Relaxed surfaces of MgTiIn2 (P4/mmm)

Miller indices refer to the conventional cell with roughly a = 3.1 Å, c = 8.4 Å. A slab's termination, or an adsorbate's site, needn't be the most stable one. Unless it was free, the lattice is the bulk crystal's, which may come from another functional.

A (001) slab (16 In, 8 Mg and 8 Ti atoms), relaxed in r2SCAN+rVV10:
32
Lattice="3.0437 0 0 0 12.1843 0 0 0 32.3632" pbc="T T F"
Mg 0 3.133 7.605
Mg 0 12.092 7.603
In 1.522 4.61 9.693
In 1.522 10.611 9.693
In 1.522 1.518 9.84
In 1.522 7.611 9.924
Ti 0 3.08 11.807
Ti 0 6.024 11.793
Ti 0 9.197 11.793
Ti 0 12.141 11.807
In 1.522 1.519 13.894
In 1.522 4.565 13.902
In 1.522 7.611 13.855
In 1.522 10.657 13.903
Mg 0 0.007 16.182
Mg 0 3.039 16.182
Mg 0 6.1 16.181
Mg 0 9.13 16.182
In 1.522 1.527 18.47
In 1.522 4.573 18.461
In 1.522 7.619 18.508
In 1.522 10.665 18.461
Ti 0 3.089 20.556
Ti 0 6.034 20.57
Ti 0 9.206 20.57
Ti 0 12.15 20.556
In 1.522 7.62 22.439
In 1.522 1.528 22.523
In 1.522 4.619 22.67
In 1.522 10.62 22.671
Mg 0 3.138 24.76
Mg 0 12.098 24.759

A (001) slab (8 In, 4 Mg and 4 Ti atoms), relaxed in r2SCAN+rVV10 with the first 8 atoms held:
16
Lattice="3.0437 0 0 0 6.0922 0 0 0 30.0631" pbc="T T F"
In 1.522 1.523 11.581
In 1.522 4.569 11.581
Mg 0 0 13.881
Mg 0 3.046 13.881
In 1.522 1.523 16.182
In 1.522 4.569 16.182
Ti 0 0 18.297
Ti 0 3.046 18.297
In 1.522 1.523 7.567
In 1.522 4.569 7.567
Ti 0 0 9.495
Ti 0 3.046 9.495
In 1.522 1.523 20.354
In 1.522 4.569 20.354
Mg 0 0 22.673
Mg 0 3.046 22.673

A (102) slab (20 In, 10 Mg and 10 Ti atoms), relaxed in r2SCAN+rVV10:
40
Lattice="6.0922 0 0 -3.0461 10.7263 0 0 0 24.829" pbc="T T F"
In 1.523 4.406 7.146
In 4.569 4.406 7.146
Mg 0 7.252 7.247
Mg 3.046 7.252 7.247
In -1.523 9.991 7.264
In 1.523 9.991 7.264
Ti 0 1.782 7.595
Ti 3.046 1.782 7.595
Ti 0 0.174 9.922
Ti 3.046 0.174 9.922
In 1.523 2.817 9.908
In 4.569 2.817 9.908
Mg 0 5.552 9.857
Mg 3.046 5.552 9.857
In -1.523 8.31 9.888
In 1.523 8.31 9.888
In 1.523 1.035 12.397
In 4.569 1.035 12.397
Mg 0 3.817 12.414
Mg 3.046 3.817 12.414
In -1.523 6.599 12.432
In 1.523 6.599 12.432
Ti 0 9.18 12.414
Ti 3.046 9.18 12.414
In 1.523 4.816 14.921
In 4.569 4.816 14.921
Ti 0 7.459 14.907
Ti 3.046 7.459 14.907
In -1.523 10.05 14.941
In 1.523 10.05 14.941
Mg 0 2.081 14.972
Mg 3.046 2.081 14.972
Ti 0 5.852 17.234
Ti 3.046 5.852 17.234
Mg 0 0.382 17.582
Mg 3.046 0.382 17.582
In -1.523 8.369 17.565
In 1.523 8.369 17.565
In 1.523 3.227 17.683
In 4.569 3.227 17.683

A (103) slab (24 In, 12 Mg and 12 Ti atoms), relaxed in r2SCAN+rVV10 with the first 18 atoms held:
48
Lattice="3.0437 0 0 0 25.4169 0 0 0 27.4011" pbc="T T F"
Mg 0 6.571 11.584
Mg 0 19.279 11.584
In 1.522 3.877 12.179
In 1.522 16.586 12.179
Ti 0 1.312 12.642
Ti 0 14.02 12.642
In 1.522 11.455 13.105
In 1.522 24.163 13.105
Mg 0 8.761 13.701
Mg 0 21.47 13.701
In 1.522 6.068 14.296
In 1.522 18.776 14.296
Ti 0 3.502 14.759
Ti 0 16.211 14.759
In 1.522 0.937 15.222
In 1.522 13.645 15.222
Mg 0 10.952 15.817
Mg 0 23.66 15.817
Mg 0 1.811 7.359
In 1.522 24.685 7.813
In 1.522 12.066 7.992
Ti 0 9.698 8.628
Ti 0 22.384 8.636
In 1.522 7.094 8.665
In 1.522 19.768 8.682
Mg 0 4.422 9.337
Mg 0 17.053 9.356
In 1.522 14.429 9.961
In 1.522 1.662 10.063
Ti 0 24.547 10.525
Ti 0 11.863 10.553
In 1.522 9.222 11.09
In 1.522 21.933 11.086
In 1.522 8.298 16.315
In 1.522 21.009 16.311
Ti 0 18.368 16.848
Ti 0 5.684 16.876
In 1.522 3.152 17.338
In 1.522 15.802 17.44
Mg 0 13.177 18.043
Mg 0 0.389 18.062
In 1.522 10.463 18.722
In 1.522 23.136 18.739
Ti 0 7.848 18.765
Ti 0 20.534 18.773
In 1.522 18.166 19.408
In 1.522 5.547 19.588
Mg 0 3.002 20.042

A (203) slab (32 In, 16 Mg and 16 Ti atoms), relaxed in r2SCAN+rVV10 with the first 24 atoms held:
64
Lattice="6.0922 0 0 0 19.8839 0 0 0 25.1349" pbc="T T F"
In 1.523 14.346 10.645
In 4.569 14.346 10.645
Ti 0 11.768 11.025
Ti 3.046 11.768 11.025
In 1.523 9.19 11.406
In 4.569 9.19 11.406
Mg 0 6.448 11.701
Mg 3.046 6.448 11.701
In 1.523 3.705 11.997
In 4.569 3.705 11.997
Ti 0 1.127 12.377
Ti 3.046 1.127 12.377
In 1.523 18.433 12.758
In 4.569 18.433 12.758
Mg 0 15.691 13.053
Mg 3.046 15.691 13.053
In 1.523 12.948 13.349
In 4.569 12.948 13.349
Ti 0 10.37 13.729
Ti 3.046 10.37 13.729
In 1.523 7.792 14.11
In 4.569 7.792 14.11
Mg 0 5.05 14.405
Mg 3.046 5.05 14.405
In 1.523 1.191 7.408
In 4.569 1.191 7.408
Mg 0 18.34 7.507
Mg 3.046 18.34 7.507
In 1.523 15.53 7.751
In 4.569 15.53 7.751
Ti 0 12.988 8.497
Ti 3.046 12.988 8.497
In 1.523 10.46 8.566
In 4.569 10.46 8.566
Mg 0 7.783 8.894
Mg 3.046 7.783 8.894
In 1.523 5.006 9.132
In 4.569 5.006 9.132
Ti 0 2.425 9.716
Ti 3.046 2.425 9.716
In 1.523 19.728 10.068
In 4.569 19.728 10.068
Mg 0 17.019 10.315
Mg 3.046 17.019 10.315
In 1.523 2.385 14.736
In 4.569 2.385 14.736
Ti 0 19.705 15.03
Ti 3.046 19.705 15.03
In 1.523 16.989 15.6
In 4.569 16.989 15.6
Mg 0 14.259 15.842
Mg 3.046 14.259 15.842
In 1.523 11.65 16.209
In 4.569 11.65 16.209
Ti 0 9.138 16.255
Ti 3.046 9.138 16.255
In 1.523 6.607 16.992
In 4.569 6.607 16.992
Mg 0 3.854 17.244
Mg 3.046 3.854 17.244
Ti 0 18.652 17.436
Ti 3.046 18.652 17.436
In 1.523 1.219 17.581
In 4.569 1.219 17.581
